Relaxed structures: In0.625Al0.25Ga0.125As/GaAs0.5Sb0.5 on InP(001)

Each layer is strained to the substrate's lattice, and an alloy is one quasirandom cell.

A superlattice of the two layers (Al7As38Ga28In13Sb10), relaxed in r2SCAN:
96
Lattice="8.3226 0 0 0 8.3226 0 0 0 35.511" pbc="T T T"
Ga 4.179 4.111 0.722
Al 8.304 4.171 0.659
In 8.279 8.312 0.683
In 4.208 0.063 0.761
As 6.26 4.144 2.143
As 2.064 4.222 2.061
As 2.062 8.245 2.231
As 6.266 0.015 2.356
Al 6.257 2.118 3.643
Ga 2.081 6.201 3.583
Al 6.242 6.203 3.597
In 2.059 2.112 3.668
As 4.163 6.222 4.962
As 8.32 6.22 4.966
As 4.275 2.088 5.094
As 8.2 2.09 5.131
In 4.199 4.198 6.633
In 8.284 4.207 6.647
In 4.198 8.276 6.637
In 8.283 8.268 6.649
As 2.083 4.163 8.153
As 2.083 8.321 8.201
As 6.238 4.274 8.276
As 6.237 8.209 8.322
In 2.081 2.113 9.768
In 6.242 2.109 9.774
In 2.08 6.211 9.768
Al 6.241 6.21 9.772
As 4.268 6.148 11.246
As 8.213 6.141 11.251
As 0.004 2.177 11.373
As 4.159 2.176 11.371
Ga 4.198 4.206 12.781
Al 8.29 4.199 12.781
In 4.191 8.281 12.784
In 8.293 8.282 12.787
As 2.082 4.282 14.128
As 6.245 4.171 14.25
As 2.083 8.204 14.317
As 6.238 8.32 14.405
In 2.098 2.13 15.67
Al 6.229 2.103 15.684
Ga 2.082 6.194 15.72
Al 6.242 6.224 15.699
As 8.223 2.09 17.123
As 4.179 6.229 17.103
As 8.307 6.227 17.097
As 4.265 2.092 17.172
Ga 8.303 0.009 18.497
Ga 4.262 4.178 18.515
Ga 8.231 4.151 18.479
Ga 4.178 8.307 18.53
As 2.063 0.016 19.9
As 6.257 8.315 19.924
Sb 2.069 4.153 19.97
As 6.263 4.165 19.957
Ga 6.25 2.067 21.34
Ga 6.312 6.25 21.311
Ga 2.078 1.967 21.437
Ga 1.989 6.366 21.383
As 4.194 2.03 22.787
As 8.295 2.045 22.782
Sb 4.176 6.272 22.848
As 8.288 6.283 22.793
Ga 8.318 4.159 24.126
Ga 8.233 0.01 24.23
Ga 4.16 4.027 24.236
Ga 4.27 0.115 24.345
Sb 2.055 0.039 25.781
As 6.287 0.048 25.758
Sb 2.044 4.117 25.78
Sb 6.274 4.132 25.773
Ga 6.246 6.37 27.192
Ga 6.347 1.97 27.308
Ga 2.085 6.245 27.311
Ga 1.961 2.071 27.427
Sb 4.19 2.037 28.847
As 8.277 2.025 28.85
Sb 4.205 6.296 28.849
Sb 8.286 6.282 28.838
Ga 8.209 4.048 30.244
Ga 8.318 0.099 30.415
Ga 4.294 4.161 30.355
Ga 4.159 0.013 30.522
Sb 2.053 4.138 31.737
As 6.29 4.121 31.785
As 2.043 0.049 31.881
As 6.275 0.041 31.865
Ga 6.355 6.214 33.142
Ga 1.954 6.298 33.231
Ga 6.249 2.113 33.29
Ga 2.08 2.058 33.352
Sb 4.186 6.174 34.622
As 4.178 2.161 34.71
As 8.311 2.165 34.71
As 8.285 6.159 34.672
